Relaxed surfaces of AlSiNi6 (Fm-3m)

Miller indices refer to the conventional cell with roughly a = 7.0 Å. A slab's termination, or an adsorbate's site, needn't be the most stable one. Unless it was free, the lattice is the bulk crystal's, which may come from another functional.

A (111) slab (3 Al, 18 Ni and 3 Si atoms, net moment 5.2 μB), relaxed in r2SCAN with the first 12 atoms held:
24
Lattice="4.9411 0 0 -2.4706 4.2792 0 0 0 24.0661" pbc="T T F"
Ni 1.237 0.714 5.751
Ni 3.704 0.714 5.751
Si 0 2.853 5.818
Ni 2.471 2.851 5.751
Al 0 0 7.747
Ni 2.471 0.007 7.762
Ni 1.241 2.136 7.762
Ni 3.7 2.136 7.762
Ni 0 1.426 9.774
Si 2.471 1.426 9.774
Ni -1.235 3.566 9.774
Ni 1.235 3.566 9.774
Ni 1.234 0.713 11.791
Ni 3.707 0.713 11.791
Al 0 2.853 11.805
Ni 2.471 2.854 11.791
Si 0 0 13.774
Ni 2.471 0.013 13.815
Ni 1.247 2.133 13.815
Ni 3.694 2.133 13.815
Ni 0 1.409 15.755
Ni -1.251 3.575 15.755
Ni 1.251 3.575 15.755
Al 2.471 1.426 15.966

A (111) slab with H2O added as an adsorbate (9 Al, 2 H, 54 Ni, 1 O and 9 Si atoms, net moment 15.2 μB), relaxed in r2SCAN with the first 36 atoms held:
75
Lattice="0 8.5583 0 -7.4117 4.2792 0 0 0 24.0661" pbc="T T F"
Ni -1.237 0.714 5.751
Si -4.941 2.853 5.818
Ni -2.471 2.851 5.751
Si 0 2.853 5.818
Ni -6.174 4.993 5.751
Ni -3.708 4.993 5.751
Ni -1.233 4.993 5.751
Ni -4.941 7.13 5.751
Si -2.471 7.132 5.818
Ni 0 7.13 5.751
Ni -6.178 9.273 5.751
Ni -3.704 9.273 5.751
Al 0 0 7.747
Al -2.471 4.279 7.747
Al -4.941 8.558 7.747
Ni -3.7 2.136 7.762
Ni -1.241 2.136 7.762
Ni -4.941 4.286 7.762
Ni 0 4.286 7.762
Ni -6.171 6.415 7.762
Ni -3.712 6.415 7.762
Ni -1.229 6.415 7.762
Ni -2.471 8.565 7.762
Ni -6.182 10.695 7.762
Si -2.471 1.426 9.774
Ni 0 1.426 9.774
Ni -6.176 3.566 9.774
Ni -3.706 3.566 9.774
Ni -1.235 3.566 9.774
Si -4.941 5.706 9.774
Ni -2.471 5.706 9.774
Si 0 5.706 9.774
Ni -6.176 7.845 9.774
Ni -3.706 7.845 9.774
Ni -1.235 7.845 9.774
Ni -4.941 9.985 9.774
Ni -1.234 0.713 11.796
Al -4.936 2.851 11.809
Ni -2.469 2.854 11.795
Al -0.003 2.851 11.812
Ni -6.178 4.994 11.785
Ni -3.705 4.991 11.784
Ni -1.235 4.992 11.787
Ni -4.94 7.133 11.787
Al -2.47 7.137 11.812
Ni -0.001 7.134 11.785
Ni -6.175 9.272 11.785
Ni -3.705 9.271 11.794
Ni -3.685 2.129 13.827
Ni -1.253 2.129 13.831
Si -7.409 4.279 13.772
Ni -4.95 4.296 13.805
Si -2.468 4.284 13.769
Ni -6.158 6.418 13.813
Ni -3.712 6.403 13.81
Ni -1.223 6.406 13.813
Ni -7.401 8.575 13.811
Si -4.942 8.557 13.769
Ni -2.468 8.581 13.831
Ni -6.193 10.699 13.805
Ni -0.004 1.408 15.745
Ni -3.685 3.586 15.732
Ni -1.258 3.577 15.742
Ni -3.725 7.863 15.74
Ni -1.22 7.861 15.745
Ni -4.946 9.961 15.733
Ni -6.189 3.576 15.75
Ni -2.467 5.689 15.761
Ni -6.158 7.854 15.761
Al -4.937 5.708 15.974
Al -7.41 9.983 15.975
Al -2.471 1.429 16.164
O -2.682 10.101 18.219
H -2.791 2.485 18.423
H -3.534 9.678 18.415

A (111) slab with H2O added as an adsorbate (9 Al, 2 H, 54 Ni, 1 O and 9 Si atoms, net moment 14.8 μB), relaxed in r2SCAN with the first 36 atoms held:
75
Lattice="0 8.5583 0 -7.4117 4.2792 0 0 0 24.0661" pbc="T T F"
Al -2.471 1.426 5.605
Al -4.941 5.706 5.605
Al 0 5.706 5.605
Ni 0 1.408 5.816
Ni -6.192 3.575 5.816
Ni -3.69 3.575 5.816
Ni -1.251 3.575 5.816
Ni -2.471 5.687 5.816
Ni -6.161 7.854 5.816
Ni -3.722 7.854 5.816
Ni -1.22 7.854 5.816
Ni -4.941 9.967 5.816
Si 0 0 7.793
Ni -3.695 2.133 7.755
Ni -1.246 2.133 7.755
Ni -4.941 4.292 7.755
Si -2.471 4.279 7.793
Ni 0 4.292 7.755
Ni -6.166 6.413 7.755
Ni -3.717 6.413 7.755
Ni -1.225 6.413 7.755
Si -4.941 8.558 7.793
Ni -2.471 8.571 7.755
Ni -6.187 10.692 7.755
Ni -1.235 0.713 9.774
Al -4.941 2.853 9.774
Ni -2.471 2.853 9.774
Al 0 2.853 9.774
Ni -6.176 4.992 9.774
Ni -3.706 4.992 9.774
Ni -1.235 4.992 9.774
Ni -4.941 7.132 9.774
Al -2.471 7.132 9.774
Ni 0 7.132 9.774
Ni -6.176 9.272 9.774
Ni -3.706 9.272 9.774
Si -2.472 1.428 11.767
Ni -0.001 1.427 11.795
Ni -6.17 3.573 11.802
Ni -3.707 3.571 11.802
Ni -1.24 3.569 11.8
Si -4.94 5.705 11.785
Ni -2.476 5.704 11.802
Si -0.002 5.705 11.767
Ni -6.177 7.846 11.795
Ni -3.709 7.836 11.802
Ni -1.233 7.844 11.794
Ni -4.939 9.983 11.794
Ni -1.24 2.136 13.795
Al -7.407 4.279 13.824
Ni -4.927 4.285 13.838
Al -2.482 4.286 13.849
Ni -6.164 6.411 13.8
Ni -3.703 6.403 13.839
Ni -1.223 6.415 13.792
Ni -7.41 8.564 13.794
Al -4.939 8.554 13.825
Ni -2.469 8.57 13.789
Ni -6.186 10.69 13.788
Ni -3.696 10.689 13.793
Si -0.013 2.86 15.74
Si -2.455 7.165 15.717
Si -4.965 11.38 15.714
Ni -1.245 0.719 15.812
Ni -2.468 2.838 15.8
Ni -6.2 5.005 15.815
Ni -1.221 4.997 15.799
Ni -4.965 7.145 15.816
Ni -0.004 7.132 15.811
Ni -6.187 9.277 15.811
Ni -3.708 9.274 15.811
Ni -3.731 5.007 15.931
O -3.639 4.947 18.063
H -3.631 4.007 18.285
H -2.752 5.267 18.278

A (111) slab with H2O added as an adsorbate (9 Al, 2 H, 54 Ni, 1 O and 9 Si atoms, net moment 15.1 μB), relaxed in r2SCAN with the first 36 atoms held:
75
Lattice="0 8.5583 0 -7.4117 4.2792 0 0 0 24.0661" pbc="T T F"
Ni -1.237 0.714 5.751
Si -4.941 2.853 5.818
Ni -2.471 2.851 5.751
Si 0 2.853 5.818
Ni -6.174 4.993 5.751
Ni -3.708 4.993 5.751
Ni -1.233 4.993 5.751
Ni -4.941 7.13 5.751
Si -2.471 7.132 5.818
Ni 0 7.13 5.751
Ni -6.178 9.273 5.751
Ni -3.704 9.273 5.751
Al 0 0 7.747
Al -2.471 4.279 7.747
Al -4.941 8.558 7.747
Ni -3.7 2.136 7.762
Ni -1.241 2.136 7.762
Ni -4.941 4.286 7.762
Ni 0 4.286 7.762
Ni -6.171 6.415 7.762
Ni -3.712 6.415 7.762
Ni -1.229 6.415 7.762
Ni -2.471 8.565 7.762
Ni -6.182 10.695 7.762
Si -2.471 1.426 9.774
Ni 0 1.426 9.774
Ni -6.176 3.566 9.774
Ni -3.706 3.566 9.774
Ni -1.235 3.566 9.774
Si -4.941 5.706 9.774
Ni -2.471 5.706 9.774
Si 0 5.706 9.774
Ni -6.176 7.845 9.774
Ni -3.706 7.845 9.774
Ni -1.235 7.845 9.774
Ni -4.941 9.985 9.774
Ni -1.233 0.716 11.79
Al -4.941 2.855 11.799
Ni -2.463 2.856 11.801
Ni -6.179 4.995 11.793
Ni -3.705 4.995 11.784
Ni -1.234 4.994 11.785
Al -7.411 7.129 11.816
Ni -4.948 7.135 11.802
Al -2.472 7.133 11.798
Ni 0 7.139 11.793
Ni -6.177 9.273 11.786
Ni -3.707 9.275 11.782
Si -0.002 0.022 13.799
Ni -3.693 2.139 13.805
Ni -4.934 4.294 13.801
Si -2.469 4.287 13.771
Ni -0.001 4.293 13.808
Ni -3.719 6.416 13.808
Ni -1.226 6.412 13.806
Si -4.943 8.566 13.771
Ni -2.48 8.572 13.794
Ni -6.188 10.693 13.807
Ni -1.225 2.11 13.851
Ni -6.182 6.39 13.854
Ni -6.19 3.604 15.73
Ni -3.689 3.608 15.744
Ni -1.263 3.626 15.743
Ni -6.151 7.908 15.741
Ni -3.724 7.885 15.741
Ni -1.224 7.885 15.728
Ni -2.467 5.73 15.759
Ni -4.948 10.01 15.755
Al -2.497 1.455 15.917
Al -4.914 5.735 15.939
Ni -7.406 5.765 15.923
Al -0.005 5.743 15.968
O -7.34 5.652 18.093
H -0.368 0.528 18.269
H -0.545 2.059 18.383

A (111) slab with NH3 added as an adsorbate (9 Al, 3 H, 1 N, 54 Ni and 9 Si atoms, net moment 14.1 μB), relaxed in r2SCAN with the first 36 atoms held:
76
Lattice="0 8.5583 0 -7.4117 4.2792 0 0 0 24.0661" pbc="T T F"
Al -2.471 1.426 5.605
Al -4.941 5.706 5.605
Al 0 5.706 5.605
Ni 0 1.408 5.816
Ni -6.192 3.575 5.816
Ni -3.69 3.575 5.816
Ni -1.251 3.575 5.816
Ni -2.471 5.687 5.816
Ni -6.161 7.854 5.816
Ni -3.722 7.854 5.816
Ni -1.22 7.854 5.816
Ni -4.941 9.967 5.816
Si 0 0 7.793
Ni -3.695 2.133 7.755
Ni -1.246 2.133 7.755
Ni -4.941 4.292 7.755
Si -2.471 4.279 7.793
Ni 0 4.292 7.755
Ni -6.166 6.413 7.755
Ni -3.717 6.413 7.755
Ni -1.225 6.413 7.755
Si -4.941 8.558 7.793
Ni -2.471 8.571 7.755
Ni -6.187 10.692 7.755
Ni -1.235 0.713 9.774
Al -4.941 2.853 9.774
Ni -2.471 2.853 9.774
Al 0 2.853 9.774
Ni -6.176 4.992 9.774
Ni -3.706 4.992 9.774
Ni -1.235 4.992 9.774
Ni -4.941 7.132 9.774
Al -2.471 7.132 9.774
Ni 0 7.132 9.774
Ni -6.176 9.272 9.774
Ni -3.706 9.272 9.774
Si -2.47 1.428 11.768
Ni -0.002 1.427 11.796
Ni -6.168 3.573 11.803
Ni -3.705 3.57 11.803
Ni -1.239 3.568 11.803
Si -4.936 5.703 11.784
Ni -2.474 5.703 11.803
Si -0.001 5.704 11.768
Ni -6.178 7.847 11.796
Ni -3.708 7.834 11.803
Ni -1.232 7.842 11.793
Ni -4.936 9.983 11.793
Ni -1.235 2.134 13.8
Al -7.402 4.277 13.824
Ni -4.917 4.283 13.845
Ni -6.156 6.407 13.793
Ni -3.697 6.396 13.845
Ni -1.219 6.413 13.793
Ni -7.406 8.561 13.8
Al -4.934 8.551 13.824
Ni -2.465 8.57 13.785
Ni -6.184 10.687 13.785
Ni -3.693 10.687 13.793
Al -2.481 4.285 13.855
Si 0 2.853 15.737
Si -2.457 7.171 15.706
Si -4.968 11.379 15.706
Ni -2.462 2.835 15.799
Ni -6.204 5.008 15.814
Ni -1.215 4.994 15.799
Ni -4.969 7.148 15.814
Ni -0.001 7.133 15.812
Ni -6.181 9.279 15.815
Ni -3.708 9.272 15.812
Ni -1.244 9.272 15.815
Ni -3.729 5.005 15.978
N -3.604 4.934 17.994
H -2.769 4.451 18.313
H -4.413 4.45 18.373
H -3.59 5.876 18.373

A (111) slab with NH3 added as an adsorbate (9 Al, 3 H, 1 N, 54 Ni and 9 Si atoms, net moment 15.2 μB), relaxed in r2SCAN with the first 36 atoms held:
76
Lattice="0 8.5583 0 -7.4117 4.2792 0 0 0 24.0661" pbc="T T F"
Ni -1.237 0.714 5.751
Si -4.941 2.853 5.818
Ni -2.471 2.851 5.751
Si 0 2.853 5.818
Ni -6.174 4.993 5.751
Ni -3.708 4.993 5.751
Ni -1.233 4.993 5.751
Ni -4.941 7.13 5.751
Si -2.471 7.132 5.818
Ni 0 7.13 5.751
Ni -6.178 9.273 5.751
Ni -3.704 9.273 5.751
Al 0 0 7.747
Al -2.471 4.279 7.747
Al -4.941 8.558 7.747
Ni -3.7 2.136 7.762
Ni -1.241 2.136 7.762
Ni -4.941 4.286 7.762
Ni 0 4.286 7.762
Ni -6.171 6.415 7.762
Ni -3.712 6.415 7.762
Ni -1.229 6.415 7.762
Ni -2.471 8.565 7.762
Ni -6.182 10.695 7.762
Si -2.471 1.426 9.774
Ni 0 1.426 9.774
Ni -6.176 3.566 9.774
Ni -3.706 3.566 9.774
Ni -1.235 3.566 9.774
Si -4.941 5.706 9.774
Ni -2.471 5.706 9.774
Si 0 5.706 9.774
Ni -6.176 7.845 9.774
Ni -3.706 7.845 9.774
Ni -1.235 7.845 9.774
Ni -4.941 9.985 9.774
Ni -2.469 2.853 11.785
Al 0 2.858 11.813
Ni -6.177 4.99 11.784
Ni -3.705 4.993 11.784
Ni -1.236 4.992 11.796
Ni -4.943 7.132 11.784
Al -2.466 7.129 11.813
Ni 0 7.132 11.796
Ni -6.176 9.271 11.796
Ni -3.707 9.272 11.784
Ni -1.235 9.27 11.785
Al -4.946 11.408 11.813
Si -0.001 0.003 13.768
Ni -3.686 2.141 13.809
Ni -1.244 2.122 13.809
Ni -4.93 4.295 13.808
Si -2.473 4.277 13.769
Ni 0 4.303 13.834
Ni -6.168 6.4 13.809
Ni -3.726 6.42 13.809
Ni -1.215 6.407 13.835
Si -4.938 8.556 13.768
Ni -2.482 8.574 13.809
Ni -6.197 10.686 13.834
Ni -6.199 3.579 15.736
Ni -1.257 3.579 15.739
Ni -2.471 5.681 15.739
Ni -6.155 7.858 15.737
Ni -1.214 7.858 15.739
Ni -4.941 9.96 15.737
Ni 0 1.41 15.76
Ni -3.692 3.574 15.76
Ni -3.721 7.853 15.759
Al -2.471 1.427 15.975
Al -4.942 5.706 15.976
Al -7.411 9.985 16.221
N -7.407 9.994 18.311
H -0.83 6.177 18.664
H -7.387 9.044 18.672
H -6.592 10.49 18.661

A (111) slab with NH3 added as an adsorbate (9 Al, 3 H, 1 N, 54 Ni and 9 Si atoms, net moment 14.5 μB), relaxed in r2SCAN with the first 36 atoms held:
76
Lattice="0 8.5583 0 -7.4117 4.2792 0 0 0 24.0661" pbc="T T F"
Ni -1.237 0.714 5.751
Si -4.941 2.853 5.818
Ni -2.471 2.851 5.751
Si 0 2.853 5.818
Ni -6.174 4.993 5.751
Ni -3.708 4.993 5.751
Ni -1.233 4.993 5.751
Ni -4.941 7.13 5.751
Si -2.471 7.132 5.818
Ni 0 7.13 5.751
Ni -6.178 9.273 5.751
Ni -3.704 9.273 5.751
Al 0 0 7.747
Al -2.471 4.279 7.747
Al -4.941 8.558 7.747
Ni -3.7 2.136 7.762
Ni -1.241 2.136 7.762
Ni -4.941 4.286 7.762
Ni 0 4.286 7.762
Ni -6.171 6.415 7.762
Ni -3.712 6.415 7.762
Ni -1.229 6.415 7.762
Ni -2.471 8.565 7.762
Ni -6.182 10.695 7.762
Si -2.471 1.426 9.774
Ni 0 1.426 9.774
Ni -6.176 3.566 9.774
Ni -3.706 3.566 9.774
Ni -1.235 3.566 9.774
Si -4.941 5.706 9.774
Ni -2.471 5.706 9.774
Si 0 5.706 9.774
Ni -6.176 7.845 9.774
Ni -3.706 7.845 9.774
Ni -1.235 7.845 9.774
Ni -4.941 9.985 9.774
Ni -1.235 0.719 11.788
Al 0 2.85 11.818
Al -4.941 2.856 11.797
Ni -2.462 2.858 11.806
Ni -6.177 4.998 11.788
Ni -3.705 4.998 11.781
Ni -1.234 4.996 11.786
Ni -4.95 7.138 11.806
Al -2.471 7.135 11.797
Ni 0 7.144 11.796
Ni -6.179 9.276 11.786
Ni -3.707 9.277 11.78
Si 0 0.029 13.797
Ni -3.695 2.14 13.803
Ni -4.931 4.293 13.792
Si -2.468 4.287 13.772
Ni 0 4.291 13.806
Ni -3.718 6.418 13.803
Ni -1.227 6.414 13.808
Si -4.946 8.566 13.772
Ni -2.482 8.573 13.791
Ni -6.187 10.694 13.808
Ni -1.218 2.102 13.863
Ni -6.194 6.382 13.864
Ni -6.193 3.618 15.722
Ni -3.688 3.62 15.74
Ni -1.265 3.642 15.739
Ni -6.15 7.921 15.741
Ni -3.725 7.899 15.739
Ni -1.221 7.897 15.719
Ni -2.466 5.745 15.764
Ni -4.949 10.024 15.762
Al -2.503 1.467 15.901
Al -4.911 5.746 15.9
Ni 0 1.51 16.005
Al -0.002 5.749 15.961
N -0.022 1.351 18.029
H -0.221 0.396 18.314
H -0.741 1.956 18.413
H -6.548 5.903 18.441
